Relaxed crystal structures

TiTc3 (Fm-3m), relaxed in r2SCAN:
{"group": "Fm-3m", "cell": {"a": 6.147}, "sites": [["Ti", "4a", 0, 0, 0], ["Tc", "4b", 0.5, 0.5, 0.5], ["Tc", "8c", 0.25, 0.25, 0.25]]}

TiTc3 (Fm-3m), relaxed in PBE:
{"group": "Fm-3m", "cell": {"a": 6.176}, "sites": [["Ti", "4a", 0, 0, 0], ["Tc", "4b", 0.5, 0.5, 0.5], ["Tc", "8c", 0.25, 0.25, 0.25]]}

TiReTc2 (Fm-3m), relaxed in r2SCAN:
{"group": "Fm-3m", "cell": {"a": 6.159}, "sites": [["Ti", "4a", 0, 0, 0], ["Re", "4b", 0.5, 0.5, 0.5], ["Tc", "8c", 0.25, 0.25, 0.25]]}

TiTc3 (P4/mmm), relaxed in r2SCAN:
{"group": "P4/mmm", "cell": {"a": 3.048, "c": 6.242}, "sites": [["Ti", "1a", 0, 0, 0], ["Tc", "1b", 0, 0, 0.5], ["Tc", "2h", 0.5, 0.5, 0.2474]]}

TiTc3 (P4/mmm), relaxed in r2SCAN:
{"group": "P4/mmm", "cell": {"a": 4.353, "c": 3.065}, "sites": [["Ti", "1a", 0, 0, 0], ["Tc", "1c", 0.5, 0.5, 0], ["Tc", "2e", 0, 0.5, 0.5]]}

TiTc3 (I4/mmm), relaxed in r2SCAN:
{"group": "I4/mmm", "cell": {"a": 4.341, "c": 12.33}, "sites": [["Ti", "4e", 0, 0, 0.1241], ["Tc", "4e", 0, 0, 0.3734], ["Tc", "4c", 0, 0.5, 0], ["Tc", "4d", 0, 0.5, 0.25]]}

Ti2TcPd (Fm-3m), relaxed in PBE:
{"group": "Fm-3m", "cell": {"a": 6.257}, "sites": [["Tc", "4a", 0, 0, 0], ["Pd", "4b", 0.5, 0.5, 0.5], ["Ti", "8c", 0.25, 0.25, 0.25]]}

TiReTc2 (P4/mmm), relaxed in PBE:
{"group": "P4/mmm", "cell": {"a": 3.072, "c": 6.276}, "sites": [["Ti", "1a", 0, 0, 0], ["Re", "1b", 0, 0, 0.5], ["Tc", "2h", 0.5, 0.5, 0.2469]]}

Ti2ReTc5 (R-3m), relaxed in r2SCAN:
{"group": "R-3m", "cell": {"a": 4.351, "c": 21.329}, "sites": [["Re", "3a", 0, 0, 0], ["Tc", "3b", 0, 0, 0.5], ["Ti", "6c", 0, 0, 0.2491], ["Tc", "6c", 0, 0, 0.124], ["Tc", "6c", 0, 0, 0.3741]]}

TiTc3 (R-3m), relaxed in r2SCAN:
{"group": "R-3m", "cell": {"a": 4.341, "c": 21.376}, "sites": [["Tc", "3a", 0, 0, 0], ["Tc", "3b", 0, 0, 0.5], ["Ti", "6c", 0, 0, 0.1249], ["Tc", "6c", 0, 0, 0.2504], ["Tc", "6c", 0, 0, 0.374]]}

TiReTc2 (I4/mmm), relaxed in r2SCAN:
{"group": "I4/mmm", "cell": {"a": 4.353, "c": 12.337}, "sites": [["Ti", "4e", 0, 0, 0.1242], ["Re", "4e", 0, 0, 0.3737], ["Tc", "4c", 0, 0.5, 0], ["Tc", "4d", 0, 0.5, 0.25]]}
